Relaxed structures: Im-3m V(100) on R32 Ni3S2(10-11)

9 cells of V(100) on 5 of Ni3S2(10-11), with [010] along [2-31-1]; the film is strained by +1.1% and +0.1% in the plane and −0.6% along its normal. The learned potential PET-MAD placed the film on the substrate, for up to three pairs of terminations. DFT then relaxed up to 6 Å on each side of the interface, with the rest of the substrate held and the rest of the film rigid, and the same atoms of each slab alone.

The interface (Ni45S30V72), relaxed in r2SCAN+rVV10:
147
Lattice="-8.0037 4.0212 0 -4.0993 -8.0423 0 0 0 35.84" pbc="T T F"
S -11.088 -2.97 7.005
S -7.066 -2.97 7.005
S -3.045 -2.97 7.005
S -7.028 1.051 7.005
S -3.006 1.051 7.005
Ni -9.087 -3.802 7.138
Ni -5.066 -3.802 7.138
Ni -9.048 0.219 7.138
Ni -5.027 0.219 7.138
Ni -1.005 0.219 7.138
Ni -7.023 -4.97 7.997
Ni -3.001 -4.97 7.997
Ni -6.984 -0.949 7.997
Ni -2.962 -0.949 7.997
Ni -6.945 3.072 7.997
S -9.02 -4.945 9.028
S -4.999 -4.945 9.028
S -8.981 -0.923 9.028
S -4.96 -0.923 9.028
S -0.939 -0.924 9.028
Ni -3.978 -6.933 9.095
Ni -7.96 -2.912 9.095
Ni -3.939 -2.912 9.095
Ni -7.921 1.109 9.095
Ni -3.9 1.109 9.095
Ni -9.048 -3.977 11.027
Ni -5.027 -3.977 11.027
Ni -9.009 0.044 11.027
Ni -4.988 0.044 11.027
Ni -0.967 0.044 11.027
S -11.036 -2.979 11.072
S -7.015 -2.98 11.072
S -2.994 -2.979 11.072
S -6.976 1.042 11.072
S -2.955 1.042 11.072
Ni -7.027 -5.009 12.051
Ni -3.005 -5.009 12.051
Ni -6.987 -0.988 12.051
Ni -2.966 -0.988 12.051
Ni -6.949 3.034 12.051
S -5.02 -5.132 12.885
S -9.096 -4.99 13.045
Ni -4.083 -2.929 13.046
S -8.981 -0.986 13.006
S -0.979 -0.985 13.047
Ni -4.066 -7.05 13.117
Ni -8.018 -2.982 13.11
S -5.033 -0.927 13.094
Ni -7.972 1.058 13.068
Ni -4.013 1.051 13.086
Ni -5.911 -3.986 14.344
Ni -3.528 -4.941 14.614
S -2.978 -2.837 14.918
Ni -9.117 0.078 14.94
Ni -9.424 -3.989 15.018
Ni -1.236 -0.067 15.089
Ni -5.126 0.151 15.16
S -7.113 1.002 15.171
S -3.133 1.018 15.173
S -11.415 -3.074 15.275
S -7.482 -3.004 15.281
Ni -7.338 -5.027 16.142
Ni -3.241 -1.146 16.167
Ni -7.231 2.935 16.233
Ni -4.559 -3.41 16.325
S -9.452 -1.184 16.569
Ni -7.447 -0.289 17.082
Ni -3.447 -5.653 17.254
Ni -2.096 -3.167 17.29
Ni -8.56 -3.042 17.257
Ni -3.341 0.935 17.362
S -5.872 -4.58 17.705
S -4.669 -1.706 17.726
S -0.739 -0.433 17.688
S -5.846 2.306 17.732
V -10.713 -3.713 18.593
V -6.675 -2.421 18.628
V -5.351 0.272 18.606
V -7.986 1.566 18.593
V -5.381 -6.506 18.748
V -7.997 -5.068 18.662
V -2.658 -1.097 18.721
V -3.944 -3.767 18.781
V -9.33 -1.082 18.793
V -3.349 -5.805 20.142
V -8.68 -3.111 20.086
V -1.965 -3.101 20.144
V -7.304 -0.425 20.065
V -3.303 0.918 20.143
V -6.018 -4.441 20.182
V -4.651 -1.763 20.191
V -0.603 -0.435 20.185
V -5.967 2.27 20.155
V -5.372 -6.465 21.632
V -8.034 -5.107 21.587
V -10.695 -3.77 21.593
V -4.002 -3.781 21.639
V -6.671 -2.433 21.582
V -9.323 -1.106 21.574
V -2.646 -1.097 21.63
V -5.319 0.25 21.581
V -7.968 1.575 21.586
V -3.352 -5.79 23.129
V -6.03 -4.444 23.115
V -8.688 -3.098 23.107
V -1.982 -3.104 23.133
V -4.659 -1.761 23.106
V -7.324 -0.423 23.104
V -0.619 -0.425 23.112
V -5.966 2.256 23.089
V -3.292 0.922 23.154
V -5.373 -6.451 24.552
V -8.041 -5.111 24.552
V -10.709 -3.77 24.552
V -4.007 -3.77 24.552
V -6.675 -2.43 24.552
V -9.343 -1.089 24.552
V -2.641 -1.089 24.552
V -5.309 0.251 24.552
V -7.976 1.591 24.552
V -3.357 -5.783 26.069
V -6.024 -4.442 26.069
V -8.692 -3.102 26.069
V -1.99 -3.102 26.069
V -4.658 -1.761 26.069
V -7.326 -0.421 26.069
V -0.624 -0.421 26.069
V -3.292 0.919 26.069
V -5.959 2.26 26.069
V -5.374 -6.457 27.561
V -8.042 -5.116 27.561
V -10.71 -3.776 27.561
V -4.008 -3.776 27.561
V -6.675 -2.435 27.561
V -9.343 -1.095 27.561
V -2.641 -1.095 27.561
V -5.309 0.245 27.561
V -7.977 1.586 27.561
V -3.358 -5.791 28.883
V -6.026 -4.451 28.883
V -8.694 -3.11 28.883
V -1.992 -3.11 28.883
V -4.66 -1.77 28.883
V -7.327 -0.43 28.883
V -0.625 -0.43 28.883
V -3.293 0.911 28.883
V -5.961 2.251 28.883

The strained slab of Im-3m V(100) alone (V72), relaxed in r2SCAN+rVV10:
72
Lattice="-8.0037 4.0212 0 -4.0993 -8.0423 0 0 0 24" pbc="T T F"
V -5.379 -6.453 6.976
V -8.047 -5.113 6.976
V -10.715 -3.772 6.976
V -4.013 -3.772 6.976
V -6.681 -2.432 6.976
V -9.349 -1.091 6.976
V -2.646 -1.091 6.976
V -5.314 0.249 6.976
V -7.982 1.589 6.976
V -3.362 -5.781 8.265
V -6.03 -4.441 8.265
V -8.698 -3.1 8.265
V -1.995 -3.1 8.265
V -4.663 -1.76 8.265
V -7.331 -0.419 8.265
V -0.629 -0.419 8.265
V -3.297 0.921 8.265
V -5.965 2.262 8.265
V -5.379 -6.45 9.754
V -8.047 -5.109 9.754
V -10.714 -3.769 9.754
V -4.012 -3.769 9.754
V -6.68 -2.429 9.754
V -9.348 -1.088 9.754
V -2.646 -1.088 9.754
V -5.314 0.252 9.754
V -7.982 1.593 9.754
V -3.361 -5.778 11.28
V -6.029 -4.438 11.28
V -8.697 -3.097 11.28
V -1.995 -3.097 11.28
V -4.662 -1.757 11.28
V -7.33 -0.416 11.28
V -0.628 -0.416 11.28
V -3.296 0.924 11.28
V -5.964 2.264 11.28
V -5.378 -6.448 12.715
V -8.046 -5.107 12.715
V -10.714 -3.767 12.715
V -4.011 -3.767 12.715
V -6.679 -2.427 12.715
V -9.347 -1.086 12.715
V -2.645 -1.086 12.715
V -5.313 0.254 12.715
V -7.981 1.595 12.715
V -3.361 -5.779 14.232
V -6.029 -4.439 14.232
V -8.697 -3.099 14.232
V -1.994 -3.099 14.232
V -4.662 -1.758 14.232
V -7.33 -0.418 14.232
V -0.628 -0.418 14.232
V -3.296 0.923 14.232
V -5.964 2.263 14.232
V -5.378 -6.454 15.724
V -8.046 -5.113 15.724
V -10.714 -3.773 15.724
V -4.012 -3.773 15.724
V -6.68 -2.432 15.724
V -9.348 -1.092 15.724
V -2.645 -1.092 15.724
V -5.313 0.249 15.724
V -7.981 1.589 15.724
V -3.362 -5.788 17.046
V -6.03 -4.448 17.046
V -8.698 -3.107 17.046
V -1.996 -3.107 17.046
V -4.664 -1.767 17.046
V -7.332 -0.427 17.046
V -0.63 -0.426 17.046
V -3.298 0.914 17.046
V -5.965 2.254 17.046
